Relaxed crystal structures

Ca6MgRh2 (Immm), relaxed in r2SCAN+rVV10:
{"group": "Immm", "cell": {"a": 9.769, "b": 9.744, "c": 10.976}, "sites": [["Ca", "8l", 0, 0.2071, 0.2432], ["Ca", "8m", 0.3267, 0, 0.3394], ["Ca", "8n", 0.2946, 0.1785, 0], ["Mg", "2a", 0, 0, 0], ["Mg", "2c", 0.5, 0.5, 0], ["Rh", "4g", 0, 0.2868, 0], ["Rh", "4j", 0.5, 0, 0.1252]]}

Ca3Mg2Ru2Si2 (I4/mmm), relaxed in r2SCAN+rVV10:
{"group": "I4/mmm", "cell": {"a": 4.153, "c": 24.597}, "sites": [["Ca", "2a", 0, 0, 0], ["Ca", "4e", 0, 0, 0.1575], ["Mg", "4e", 0, 0, 0.4205], ["Ru", "4d", 0, 0.5, 0.25], ["Si", "4e", 0, 0, 0.296]]}

Ca3MgRu2Si2 (P4/nmm), relaxed in r2SCAN+rVV10:
{"group": "P4/nmm", "origin": 2, "cell": {"a": 4.207, "c": 21.186}, "sites": [["Ca", "2c", 0.25, 0.25, 0.0547], ["Ca", "2c", 0.25, 0.25, 0.7394], ["Ca", "2c", 0.25, 0.25, 0.559], ["Mg", "2c", 0.25, 0.25, 0.3531], ["Ru", "4f", 0.75, 0.25, 0.1552], ["Si", "2c", 0.25, 0.25, 0.8971], ["Si", "2c", 0.25, 0.25, 0.2077]]}

NaCa3MgRu2Si2 (P4/nmm), relaxed in r2SCAN+rVV10:
{"group": "P4/nmm", "origin": 2, "cell": {"a": 4.205, "c": 25.315}, "sites": [["Ca", "2c", 0.25, 0.25, 0.0461], ["Ca", "2c", 0.25, 0.25, 0.7816], ["Ca", "2c", 0.25, 0.25, 0.6312], ["Mg", "2c", 0.25, 0.25, 0.2939], ["Na", "2c", 0.25, 0.25, 0.4624], ["Ru", "4f", 0.75, 0.25, 0.1302], ["Si", "2c", 0.25, 0.25, 0.9136], ["Si", "2c", 0.25, 0.25, 0.1741]]}

NaCa3MgOs2Si2 (P4/nmm), relaxed in r2SCAN+rVV10:
{"group": "P4/nmm", "origin": 2, "cell": {"a": 4.158, "c": 25.981}, "sites": [["Ca", "2c", 0.25, 0.25, 0.0468], ["Ca", "2c", 0.25, 0.25, 0.7785], ["Ca", "2c", 0.25, 0.25, 0.6312], ["Mg", "2c", 0.25, 0.25, 0.2944], ["Na", "2c", 0.25, 0.25, 0.4624], ["Os", "4f", 0.75, 0.25, 0.1326], ["Si", "2c", 0.25, 0.25, 0.9139], ["Si", "2c", 0.25, 0.25, 0.1779]]}
